Relaxed surfaces of Sc3CoSb2 (Pnma)

Miller indices refer to the conventional cell with roughly a = 11.3 Å, b = 4.1 Å, c = 11.0 Å. A slab's termination, or an adsorbate's site, needn't be the most stable one. Unless it was free, the lattice is the bulk crystal's, which may come from another functional.

A (101) slab (8 Co, 16 Sb and 24 Sc atoms, net moment 2 μB), relaxed in r2SCAN:
48
Lattice="4.1174 0 0 0 15.7532 0 0 0 30.2158" pbc="T T F"
Sc 1.029 4.171 7.532
Sc 3.088 1.376 7.863
Sb 3.088 6.117 8.627
Sb 3.088 14.314 8.822
Sc 1.029 8.143 8.857
Co 3.088 3.602 8.988
Sb 3.088 10.143 9.436
Sb 1.029 2.299 9.717
Sc 1.029 12.297 9.81
Sc 1.029 5.082 10.644
Sc 1.029 15.391 10.787
Co 1.029 9.55 10.944
Co 3.088 13.767 11.318
Sc 3.088 7.961 11.516
Sc 3.088 2.514 11.82
Sc 3.088 11.055 12.3
Sb 3.088 5.307 12.735
Sb 1.029 13.143 12.668
Co 1.029 3.913 13.352
Sb 1.029 9.118 13.489
Sc 3.088 15.033 13.615
Sb 1.029 1.378 13.726
Sc 1.029 6.199 14.64
Sc 3.088 3.389 14.93
Sc 1.029 11.921 15.286
Sc 3.088 9.111 15.576
Sb 3.088 13.932 16.49
Sc 1.029 0.276 16.601
Sb 3.088 6.192 16.726
Co 3.088 11.397 16.864
Sb 3.088 2.167 17.548
Sb 1.029 10.003 17.48
Sc 1.029 4.255 17.916
Sc 1.029 12.796 18.396
Sc 1.029 7.349 18.7
Co 1.029 1.543 18.898
Co 3.088 5.76 19.272
Sc 3.088 15.672 19.428
Sc 3.088 10.227 19.572
Sc 3.088 3.013 20.406
Sb 3.088 13.011 20.499
Sb 1.029 5.167 20.779
Co 1.029 11.708 21.228
Sb 1.029 0.996 21.393
Sc 3.088 7.167 21.359
Sb 1.029 9.193 21.588
Sc 1.029 13.934 22.353
Sc 3.088 11.139 22.684

A (100) slab (4 Co, 8 Sb and 12 Sc atoms, net moment 0.8 μB), relaxed in r2SCAN:
24
Lattice="4.1174 0 0 0 11.0606 0 0 0 26.0744" pbc="T T F"
Sb 3.088 3.557 7.352
Sc 1.029 1.61 8.249
Co 1.029 4.014 8.897
Sc 3.088 5.997 8.944
Sb 3.088 10.993 9.509
Sc 1.029 8.658 10.048
Sc 3.088 3.189 10.37
Sb 1.029 5.462 10.979
Co 3.088 9.383 11.498
Sc 1.029 0.512 11.666
Sc 3.088 6.961 12.375
Sb 1.029 8.969 12.978
Sb 3.088 2.091 13.097
Sc 1.029 4.1 13.699
Sc 3.088 10.549 14.409
Co 1.029 1.678 14.577
Sb 3.088 5.599 15.095
Sc 1.029 7.871 15.704
Sc 3.088 2.403 16.026
Sb 1.029 0.067 16.566
Sc 1.029 5.063 17.131
Co 3.088 7.047 17.177
Sc 3.088 9.45 17.825
Sb 1.029 7.503 18.723

A (201) slab (12 Co, 24 Sb and 36 Sc atoms, net moment 1.7 μB), relaxed in r2SCAN:
72
Lattice="4.1174 0 0 0 24.8026 0 0 0 28.8069" pbc="T T F"
Sb 1.029 3.441 7.581
Sb 3.088 24.025 7.673
Sc 1.029 18.294 7.992
Sc 1.029 15.065 8.068
Sc 3.088 21.142 8.085
Sb 3.088 12.862 8.173
Sc 1.029 6.333 8.261
Sc 1.029 10.749 8.264
Sb 3.088 8.679 8.602
Co 3.088 16.875 8.804
Co 1.029 22.948 8.873
Sc 1.029 0.85 9.091
Sc 3.088 3.918 9.503
Co 1.029 12.775 9.815
Co 3.088 6.52 9.935
Sb 1.029 20.75 10.158
Sb 1.029 16.715 10.425
Sc 3.088 23.138 10.518
Sc 3.088 14.623 10.662
Sc 3.088 18.734 10.698
Sc 3.088 11.417 10.827
Sc 1.029 8.394 10.871
Sb 1.029 5.47 11.014
Sb 3.088 1.437 11.275
Sb 1.029 13.133 12.387
Sb 3.088 9.278 12.833
Sc 1.029 3.256 12.862
Sc 3.088 6.323 12.886
Sc 1.029 0.01 12.993
Sc 1.029 20.651 13.216
Sc 1.029 16.349 13.266
Sb 3.088 22.743 13.447
Co 3.088 1.935 13.818
Sb 3.088 18.621 13.75
Co 1.029 8.194 13.888
Sc 1.029 10.736 14.407
Sc 3.088 13.785 14.4
Co 3.088 16.327 14.919
Co 1.029 22.586 14.989
Sb 1.029 5.9 15.056
Sb 1.029 1.778 15.36
Sc 3.088 8.172 15.541
Sc 3.088 3.87 15.591
Sc 3.088 24.511 15.814
Sc 1.029 18.198 15.921
Sc 3.088 21.265 15.945
Sb 1.029 15.243 15.974
Sb 3.088 11.388 16.42
Sb 1.029 23.084 17.532
Sb 3.088 19.051 17.793
Sc 3.088 16.127 17.935
Sc 1.029 13.104 17.979
Sc 1.029 5.788 18.109
Sc 1.029 9.898 18.145
Sc 1.029 1.383 18.289
Sb 3.088 7.806 18.382
Sb 3.088 3.771 18.648
Co 1.029 18.001 18.872
Co 3.088 11.746 18.992
Sc 1.029 20.603 19.304
Sc 3.088 23.671 19.716
Co 3.088 1.573 19.934
Co 1.029 7.646 20.003
Sb 1.029 15.842 20.205
Sc 3.088 13.772 20.543
Sc 3.088 18.188 20.546
Sb 1.029 11.659 20.634
Sc 1.029 3.379 20.722
Sc 3.088 9.456 20.739
Sc 3.088 6.227 20.815
Sb 1.029 0.496 21.134
Sb 3.088 21.08 21.226

A (013) slab (16 Co, 32 Sb and 48 Sc atoms), relaxed in r2SCAN:
96
Lattice="11.2173 0 0 0 16.5805 0 0 0 24.3705" pbc="T T F"
Sb 5.671 3.985 7.359
Sb 9.048 6.996 7.423
Sb 11.155 12.275 7.359
Sb 7.778 15.286 7.423
Sc 6.243 1.145 7.883
Sc 10.583 9.435 7.883
Sc 8.531 4.168 8.037
Sc 4.351 6.601 7.99
Sc 8.295 12.458 8.037
Sc 1.258 14.892 7.99
Co 1.266 0.97 8.072
Co 4.343 9.26 8.073
Sb 0.089 3.17 8.172
Sb 5.52 11.461 8.172
Sb 3.592 0.122 8.418
Sb 2.017 8.412 8.418
Sc 9.958 0.536 8.507
Sc 0.426 5.983 8.515
Sc 6.868 8.827 8.507
Sc 5.183 14.273 8.515
Sc 3.086 3.118 8.563
Co 6.906 6.009 8.552
Sc 2.523 11.408 8.563
Co 9.92 14.299 8.552
Sb 7.76 1.691 10.199
Co 1.421 4.249 10.24
Sb 9.066 9.981 10.199
Co 4.187 12.539 10.24
Sc 6.212 4.181 10.379
Sc 10.613 12.471 10.38
Sc 1.31 1.326 10.45
Sc 8.541 6.843 10.485
Sb 5.623 7.023 10.509
Sc 4.298 9.616 10.451
Sc 8.285 15.133 10.485
Sb 11.203 15.313 10.509
Sc 9.964 3.559 11.018
Sc 6.862 11.849 11.019
Sc 4.911 0.713 11.065
Sc 2.913 6.226 11.115
Sc 0.697 9.003 11.065
Sc 2.695 14.516 11.115
Sb 0.02 6.146 11.333
Sb 5.589 14.436 11.333
Co 9.722 0.609 11.363
Co 7.104 8.9 11.363
Sb 3.466 3.245 11.494
Sb 2.143 11.535 11.493
Sb 7.751 4.714 12.877
Sb 9.075 13.004 12.877
Sb 11.198 1.812 13.037
Co 1.495 7.349 13.007
Sb 5.629 10.103 13.037
Co 4.114 15.639 13.007
Sc 8.304 1.733 13.255
Sc 6.306 7.246 13.305
Sc 8.522 10.023 13.255
Sc 10.52 15.536 13.305
Sc 1.253 4.4 13.352
Sc 4.355 12.69 13.352
Sb 5.594 0.936 13.861
Sc 2.677 1.116 13.886
Sc 9.907 6.633 13.92
Sb 0.015 9.226 13.861
Sc 2.932 9.406 13.886
Sc 6.919 14.923 13.92
Sc 5.005 3.778 13.991
Sc 0.604 12.068 13.991
Co 9.796 3.71 14.131
Co 7.03 12 14.131
Sb 3.457 6.268 14.171
Sb 2.152 14.558 14.171
Co 4.312 1.95 15.819
Sc 8.131 4.84 15.807
Co 1.297 10.24 15.819
Sc 8.694 13.131 15.807
Sc 10.791 1.976 15.856
Sc 1.259 7.422 15.864
Sc 6.035 10.266 15.856
Sc 4.349 15.712 15.863
Sb 7.625 7.837 15.953
Sb 9.201 16.127 15.953
Sb 11.128 4.788 16.199
Sb 5.697 13.079 16.199
Sc 2.687 3.791 16.333
Co 9.951 6.989 16.298
Sc 2.922 12.081 16.334
Co 6.875 15.279 16.297
Sc 6.867 1.358 16.38
Sc 9.96 9.647 16.38
Sc 4.975 6.814 16.488
Sc 0.634 15.104 16.488
Sb 2.169 0.963 16.948
Sb 3.439 9.253 16.948
Sb 5.546 3.974 17.012
Sb 0.062 12.264 17.012
